Relaxed surfaces of La2Ni2Al (Immm)

Miller indices refer to the conventional cell with roughly a = 4.3 Å, b = 5.7 Å, c = 8.7 Å. A slab's termination, or an adsorbate's site, needn't be the most stable one. Unless it was free, the lattice is the bulk crystal's, which may come from another functional.

A (011) slab with H added as an adsorbate (4 Al, 1 H, 8 La and 8 Ni atoms), relaxed in RPBE with the first 10 atoms held:
21
Lattice="2.1844 5.2392 0 -6.5533 5.2392 0 0 0 23.2476" pbc="T T F"
La -4.369 5.223 6.491
La 0 5.223 6.491
Ni -2.184 3.115 7.147
Ni -4.369 8.355 7.147
Al 0 2.203 7.914
Al -2.184 7.442 7.914
Ni -4.369 6.545 8.999
Ni 0 6.545 8.999
La -2.184 4.494 9.433
La -4.369 9.733 9.433
La 0.01 2.107 11.304
La -2.18 7.306 11.333
Ni -4.379 5.234 11.715
Ni 0.024 5.258 11.688
Al -2.183 4.343 12.801
Al -4.361 9.601 12.903
Ni -0.027 3.435 13.517
Ni -2.15 8.631 13.551
La -4.402 6.469 14.245
H 0.006 0.255 14.306
La 0.061 6.53 14.259

A (011) slab with H added as an adsorbate (4 Al, 1 H, 8 La and 8 Ni atoms), relaxed in RPBE with the first 10 atoms held:
21
Lattice="2.1844 5.2392 0 -6.5533 5.2392 0 0 0 23.2476" pbc="T T F"
La -4.369 5.223 6.491
La 0 5.223 6.491
Ni -2.184 3.115 7.147
Ni -4.369 8.355 7.147
Al 0 2.203 7.914
Al -2.184 7.442 7.914
Ni -4.369 6.545 8.999
Ni 0 6.545 8.999
La -2.184 4.494 9.433
La -4.369 9.733 9.433
La 0.016 2.08 11.323
La -2.165 7.306 11.29
Ni 0.019 5.253 11.725
Ni -4.349 5.149 11.819
Al -2.154 4.352 12.829
Al -4.361 9.605 12.84
Ni 0.021 3.43 13.612
Ni -4.356 3.487 13.726
La -0.005 6.529 14.261
La -4.321 6.577 14.294
H -2.152 7.752 14.997

A (011) slab with N added as an adsorbate (4 Al, 8 La, 1 N and 8 Ni atoms), relaxed in RPBE with the first 10 atoms held:
21
Lattice="2.1844 5.2392 0 -6.5533 5.2392 0 0 0 23.2476" pbc="T T F"
La -4.369 5.223 6.491
La 0 5.223 6.491
Ni -2.184 3.115 7.147
Ni -4.369 8.355 7.147
Al 0 2.203 7.914
Al -2.184 7.442 7.914
Ni -4.369 6.545 8.999
Ni 0 6.545 8.999
La -2.184 4.494 9.433
La -4.369 9.733 9.433
La 0.014 2.149 11.37
La -2.183 7.303 11.427
Ni 0.01 5.249 11.609
Ni -4.364 5.301 11.604
Al -2.138 4.385 12.793
Al -4.392 9.682 12.804
Ni -4.352 3.824 13.593
Ni 0.012 3.615 13.662
N -2.165 7.246 14.164
La -0.071 6.591 14.469
La -4.285 6.667 14.482

A (011) slab (4 Al, 8 La and 8 Ni atoms), relaxed in RPBE with the first 10 atoms held:
20
Lattice="2.1844 5.2392 0 -6.5533 5.2392 0 0 0 23.2476" pbc="T T F"
La -4.369 5.223 6.491
La 0 5.223 6.491
Ni -2.184 3.115 7.147
Ni -4.369 8.355 7.147
Al 0 2.203 7.914
Al -2.184 7.442 7.914
Ni -4.369 6.545 8.999
Ni 0 6.545 8.999
La -2.184 4.494 9.433
La -4.369 9.733 9.433
La 0.013 2.079 11.326
La -2.17 7.319 11.325
Ni -4.353 5.267 11.766
Ni 0.016 5.266 11.768
Al -2.171 4.368 12.843
Al -4.355 9.607 12.843
Ni 0.011 3.453 13.609
Ni -2.173 8.694 13.608
La -4.35 6.584 14.27
La 0.018 6.583 14.27
